Relaxed crystal structures

K3NaS2 (Ibam), relaxed in HSEsol:
{"group": "Ibam", "cell": {"a": 7.135, "b": 14.24, "c": 7.119}, "sites": [["Na", "4a", 0, 0, 0.25], ["K", "4b", 0.5, 0, 0.25], ["K", "8g", 0, 0.2516, 0.25], ["S", "8j", 0.2298, 0.1173, 0]]}

K3CuS2 (Ibam), relaxed in HSEsol:
{"group": "Ibam", "cell": {"a": 6.885, "b": 12.814, "c": 8.152}, "sites": [["Cu", "4c", 0, 0, 0], ["K", "4b", 0.5, 0, 0.25], ["K", "8g", 0, 0.2299, 0.25], ["S", "8j", 0.2349, 0.113, 0]]}

K3NaS2 (Ibam), relaxed in HSEsol:
{"group": "Ibam", "cell": {"a": 7.233, "b": 14.44, "c": 7.51}, "sites": [["Na", "4c", 0, 0, 0], ["K", "4b", 0.5, 0, 0.25], ["K", "8g", 0, 0.2442, 0.25], ["S", "8j", 0.257, 0.1275, 0]]}

K3NaS2 (P4/nmm), relaxed in HSEsol:
{"group": "P4/nmm", "origin": 2, "cell": {"a": 5.023, "c": 14.283}, "sites": [["K", "2a", 0.75, 0.25, 0], ["K", "4f", 0.75, 0.25, 0.2624], ["Na", "2b", 0.75, 0.25, 0.5], ["S", "2c", 0.25, 0.25, 0.131], ["S", "2c", 0.25, 0.25, 0.6038]]}

K3NaS2 (P21/m), relaxed in HSEsol:
{"group": "P2_1/m", "cell": {"a": 7.811, "b": 4.676, "c": 8.862, "beta": 87.81}, "sites": [["K", "2e", 0.0102, 0.25, 0.6937], ["K", "2e", 0.5289, 0.25, 0.8317], ["K", "2e", 0.658, 0.25, 0.4222], ["Na", "2e", 0.1382, 0.25, 0.068], ["S", "2e", 0.7796, 0.25, 0.0923], ["S", "2e", 0.2584, 0.25, 0.3694]]}

K5NaS3 (Imm2), relaxed in HSEsol:
{"group": "Imm2", "cell": {"a": 5.119, "b": 15.217, "c": 7.207}, "sites": [["Na", "2a", 0, 0, 0], ["K", "2a", 0, 0, 0.5027], ["K", "4d", 0, 0.3346, 0.0206], ["K", "4d", 0, 0.3333, 0.5201], ["S", "2b", 0, 0.5, 0.7501], ["S", "4d", 0, 0.1598, 0.7762]]}

K5NaS3 (Amm2), relaxed in HSEsol:
{"group": "Amm2", "cell": {"a": 4.655, "b": 13.889, "c": 7.708}, "sites": [["Na", "2a", 0, 0, 0.245], ["K", "4d", 0, 0.1276, 0.8596], ["K", "2b", 0.5, 0, 0.5458], ["K", "4e", 0.5, 0.2056, 0.1947], ["S", "2b", 0.5, 0, 0.01], ["S", "4d", 0, 0.1596, 0.4675]]}

K5NaS3 (P3m1), relaxed in HSEsol:
{"group": "P3m1", "cell": {"a": 5.11, "c": 12.463}, "sites": [["S", "1a", 0, 0, 0], ["S", "1c", "2/3", "1/3", 0.3153], ["S", "1b", "1/3", "2/3", 0.6575], ["Na", "1a", 0, 0, 0.2321], ["K", "1c", "2/3", "1/3", 0.0748], ["K", "1b", "1/3", "2/3", 0.3979], ["K", "1c", "2/3", "1/3", 0.5696], ["K", "1a", 0, 0, 0.7434], ["K", "1b", "1/3", "2/3", 0.9131]]}

K5NaS3 (I-4m2), relaxed in HSEsol:
{"group": "I-4m2", "cell": {"a": 5.099, "c": 21.63}, "sites": [["Na", "2a", 0, 0, 0], ["K", "2b", 0, 0, 0.5], ["K", "4e", 0, 0, 0.1635], ["K", "4e", 0, 0, 0.3351], ["S", "4f", 0, 0.5, 0.0781], ["S", "2d", 0, 0.5, 0.75]]}
